Relaxed structures from a DFT study of interstitial H in amorphous In-Zn oxide (In:Zn = 2:1)

They can include metastable forms and reference structures, such as a clean host or a free molecule. Learned potentials proposed many of the starting structures, and made any amorphous part.

A periodic cell (HIn48O96Zn24, charge -1), relaxed in r2SCAN:
169
Lattice="13.0111 0 0 0 13.0111 0 0 0 13.0111" pbc="T T T"
In 12.188 8.073 0.043
O 4.949 6.254 0.149
O 8.149 6.44 0.236
In 1.919 9.686 0.206
Zn 1.735 6.376 0.346
O 7.892 2.738 0.42
O 5.618 8.998 0.368
O 4.195 3.586 0.504
In 11.958 4.041 0.606
O 11.07 1.964 0.788
In 2.115 3.142 0.945
O 12.849 6.003 0.857
In 2.089 12.89 0.916
O 2.725 7.977 1.106
Zn 6.026 3.046 1.153
O 6.708 11.37 1.246
O 10.793 11.116 1.302
O 3.13 11.157 1.337
O 0.098 12.637 1.313
Zn 6.639 0.256 1.429
O 9.958 4.463 1.37
In 6.481 7.216 1.369
O 10.716 7.736 1.373
Zn 4.965 10.468 1.415
O 0.314 9.413 1.501
O 6.403 4.898 1.914
O 2.262 5.1 1.883
In 9.589 9.381 1.857
In 9.294 2.464 1.973
In 9.417 6.325 2.034
O 2.527 1.488 2.136
In 4.29 5.375 2.131
O 0.237 3.285 2.212
Zn 9.67 12.268 2.438
O 8.351 0.612 2.495
In 12.363 1.353 2.507
O 5.914 1.663 2.679
Zn 0.43 5.367 2.733
O 8.069 7.871 2.661
Zn 1.565 8.371 2.722
In 12.518 11.003 2.726
O 5.02 7.198 2.902
O 4.995 10.471 3.37
O 8.962 10.686 3.404
Zn 3.112 11.308 3.372
In 4.027 1.97 3.479
O 11.315 12.607 3.472
O 10.657 2.247 3.637
O 8.202 3.384 3.734
In 6.998 10.664 3.694
Zn 6.6 4.589 3.781
O 0.727 7.024 3.82
O 10.985 8.944 3.756
O 1.268 11.941 3.839
O 4.58 4.039 3.936
O 2.635 9.396 3.965
O 9.765 6.055 4.085
H 12.979 9.744 4.056
O 3.799 0.045 4.342
O 12.176 4.882 4.347
In 7.365 1.466 4.355
In 4.614 8.604 4.394
In 10.16 4.047 4.598
In 11.567 7.14 4.619
O 12.933 1.451 4.665
Zn 8.132 7.421 4.681
O 2.471 2.512 4.86
O 6.808 8.926 5.027
O 6.746 12.314 5.031
In 0.547 3.449 5.086
In 1.76 0.52 5.25
In 10.865 0.659 5.168
O 6.931 5.867 5.224
Zn 10.151 9.853 5.175
In 1.196 10.325 5.34
In 1.829 6.868 5.635
O 8.873 1.046 5.81
O 3.922 7.212 5.811
O 6.313 2.548 5.883
In 4.711 12.011 5.883
In 3.783 3.86 5.962
O 9.619 8.021 5.988
O 1.856 4.87 6.136
O 9.927 11.421 6.179
O 4.617 9.988 6.272
O 2.51 11.751 6.303
O 9.471 3.738 6.528
In 7.437 4.277 6.548
O 12.662 6.981 6.474
O 1.69 8.718 6.609
O 12.434 10.263 6.579
Zn 5.659 6.59 6.679
In 8.1 12.248 6.712
O 12.541 3.446 6.938
Zn 6.407 9.383 6.889
O 11.203 0.622 7.227
O 1.33 0.979 7.318
O 5.082 4.831 7.301
O 3.881 2.319 7.401
Zn 12.945 8.656 7.527
O 5.6 12.84 7.566
In 12.695 5.309 7.7
In 3.486 8.723 7.656
In 9.38 7.092 7.787
In 11.387 11.572 7.784
In 5.809 1.91 7.919
In 9.405 2.057 7.886
O 7.613 6.019 7.867
O 7.332 10.655 7.976
O 5.479 8.079 8.053
In 12.625 1.801 8.219
In 2.045 12.195 8.258
O 10.793 5.748 8.415
O 8.349 0.291 8.539
O 7.482 3.146 8.458
O 2.679 6.832 8.522
Zn 2.699 2.101 8.828
Zn 3.921 5.333 8.803
O 2.601 10.244 8.978
O 0.111 11.964 9.035
O 10.903 2.322 9.377
O 12.96 8.637 9.43
O 10.302 10.967 9.443
In 6.387 12.125 9.377
O 9.479 8.331 9.454
Zn 8.382 9.905 9.457
In 7.153 4.944 9.606
O 2.845 0.337 9.809
O 0.932 2.341 9.757
O 0.186 5.513 9.784
O 5.849 1.138 10.014
O 3.429 3.775 10.017
Zn 5.517 7.86 10.019
O 5.352 5.906 10.108
Zn 9.372 12.511 10.155
In 1.7 7.291 10.267
Zn 11.099 9.114 10.273
In 11.021 5.555 10.433
In 0.535 10.448 10.378
Zn 3.616 10.362 10.63
O 8.811 5.652 10.712
O 7.82 11.415 10.728
In 1.449 4.107 10.753
O 7.059 8.717 10.764
O 3.731 8.423 10.862
Zn 1.104 0.777 11.014
O 5.092 11.488 11.021
O 9.125 0.977 11.35
In 4.294 0.456 11.385
O 6.696 3.843 11.378
In 7.234 1.775 11.53
In 11 1.865 11.505
O 10.94 7.367 11.482
O 12.322 0.263 11.558
In 8.766 7.694 11.59
In 4.567 4.736 11.73
O 2.485 5.737 11.666
O 2.015 11.095 11.725
O 10.748 3.994 11.803
O 12.02 10.095 11.81
O 1.005 8.134 12.013
In 6.976 10.316 12.313
O 2.537 1.115 12.357
O 0.645 3.348 12.486
In 8.567 4.517 12.537
Zn 4.14 7.89 12.66
O 5.778 0.992 12.825
Zn 11.83 11.832 12.79
O 8.72 9.338 12.928

A periodic cell (HIn48O96Zn24, charge -1), relaxed in HSE06:
169
Lattice="13.0111 0 0 0 13.0111 0 0 0 13.0111" pbc="T T T"
In 12.186 8.1 0.037
O 4.954 6.254 0.158
In 1.918 9.693 0.209
O 8.15 6.457 0.257
O 7.907 2.756 0.411
Zn 1.725 6.385 0.355
O 5.656 8.984 0.397
O 4.166 3.615 0.483
In 11.965 4.037 0.585
O 11.062 1.982 0.78
O 12.836 5.998 0.863
In 2.117 3.168 0.958
O 6.635 11.469 1.009
In 2.122 12.911 0.961
Zn 5.995 3.019 1.12
O 2.709 7.994 1.107
O 9.964 4.489 1.344
O 10.819 11.127 1.298
O 3.136 11.165 1.344
O 0.125 12.69 1.311
Zn 6.653 0.295 1.395
In 6.485 7.211 1.394
O 10.725 7.777 1.368
Zn 5.014 10.505 1.407
O 0.316 9.446 1.493
In 9.581 9.394 1.848
O 6.382 4.87 1.91
O 2.27 5.112 1.895
In 9.297 2.493 1.962
In 9.456 6.351 2.028
O 2.569 1.523 2.13
In 4.297 5.359 2.123
O 0.236 3.289 2.184
Zn 9.664 12.286 2.416
O 8.356 0.649 2.478
In 12.352 1.387 2.493
O 5.915 1.649 2.7
Zn 0.431 5.361 2.732
O 8.081 7.843 2.677
Zn 1.537 8.383 2.721
In 12.54 11.074 2.687
O 5.015 7.171 2.913
O 8.879 10.72 3.264
O 5.067 10.431 3.355
Zn 3.137 11.298 3.377
O 11.314 12.648 3.447
In 4.04 1.945 3.504
O 10.665 2.272 3.624
O 8.213 3.376 3.727
Zn 6.604 4.573 3.775
O 0.726 7.026 3.833
O 10.941 8.85 3.821
O 1.273 11.95 3.844
O 4.583 4.008 3.941
In 7.026 10.569 3.882
O 2.624 9.417 3.953
H 12.894 9.816 4.032
O 9.789 6.022 4.068
In 7.392 1.468 4.343
O 3.811 0.011 4.353
O 12.193 4.854 4.364
In 4.587 8.593 4.369
In 10.151 4.037 4.599
In 11.589 7.071 4.632
O 12.944 1.472 4.659
Zn 8.189 7.388 4.703
O 2.486 2.47 4.88
In 10.894 0.687 5.144
In 0.573 3.445 5.12
O 6.804 8.844 5.095
O 6.748 12.272 5.111
O 6.954 5.834 5.234
In 1.752 0.508 5.258
In 1.163 10.318 5.314
Zn 10.413 9.742 5.385
In 1.82 6.85 5.639
O 8.906 1.016 5.769
O 3.899 7.235 5.8
O 6.357 2.51 5.902
In 4.694 12.005 5.913
In 3.798 3.851 5.95
O 1.911 4.858 6.064
O 9.649 7.943 6.062
O 4.604 9.983 6.24
O 9.95 11.382 6.184
O 2.46 11.734 6.302
O 9.457 3.717 6.52
O 12.681 6.924 6.498
O 12.337 10.169 6.537
In 7.422 4.27 6.572
Zn 5.645 6.597 6.641
O 1.67 8.719 6.574
In 8.165 12.228 6.702
Zn 6.371 9.386 6.927
O 12.595 3.455 6.975
O 11.24 0.602 7.19
O 1.338 0.974 7.327
O 5.076 4.851 7.273
O 3.902 2.375 7.431
Zn 12.959 8.618 7.535
In 3.465 8.722 7.626
O 5.432 12.838 7.634
In 12.641 5.299 7.757
In 11.405 11.569 7.773
In 5.811 1.889 7.92
In 9.393 2.059 7.869
O 7.61 5.996 7.897
In 9.36 7.061 7.851
O 7.317 10.681 7.958
O 5.443 8.073 8.051
In 12.628 1.789 8.217
In 2.075 12.201 8.266
O 8.316 0.315 8.484
O 7.47 3.147 8.466
O 10.76 5.716 8.474
O 2.672 6.851 8.536
Zn 2.692 2.109 8.828
Zn 3.928 5.338 8.792
O 2.633 10.243 8.945
O 0.132 11.9 8.98
O 10.887 2.258 9.347
O 12.964 8.64 9.433
Zn 8.377 9.919 9.437
O 10.297 10.992 9.414
In 6.351 12.123 9.36
O 9.471 8.342 9.469
In 7.155 4.938 9.627
O 2.83 0.356 9.814
O 0.915 2.361 9.754
O 0.17 5.519 9.806
O 5.865 1.14 10.013
O 3.408 3.805 10.026
Zn 5.501 7.854 10.018
O 5.354 5.897 10.109
Zn 9.329 12.528 10.115
In 1.732 7.302 10.294
Zn 11.092 9.13 10.273
In 0.538 10.438 10.367
In 11.018 5.578 10.483
Zn 3.61 10.355 10.621
O 8.803 5.66 10.745
O 7.796 11.413 10.68
In 1.442 4.123 10.752
O 7.051 8.711 10.762
O 3.733 8.423 10.893
Zn 1.105 0.824 11.043
O 5.063 11.519 10.979
O 9.1 0.995 11.319
In 4.302 0.47 11.377
O 6.697 3.86 11.387
O 12.309 0.287 11.543
In 7.226 1.804 11.519
In 10.971 1.864 11.487
O 10.927 7.384 11.498
In 8.751 7.704 11.603
In 4.547 4.764 11.73
O 2.472 5.749 11.671
O 2.008 11.051 11.704
O 10.77 3.982 11.786
O 12.025 10.109 11.79
O 0.994 8.136 12.02
In 6.989 10.311 12.283
O 2.551 1.069 12.368
O 0.677 3.359 12.488
In 8.541 4.542 12.562
Zn 4.163 7.909 12.7
O 5.748 1.112 12.818
Zn 11.83 11.844 12.77
O 8.734 9.351 12.911
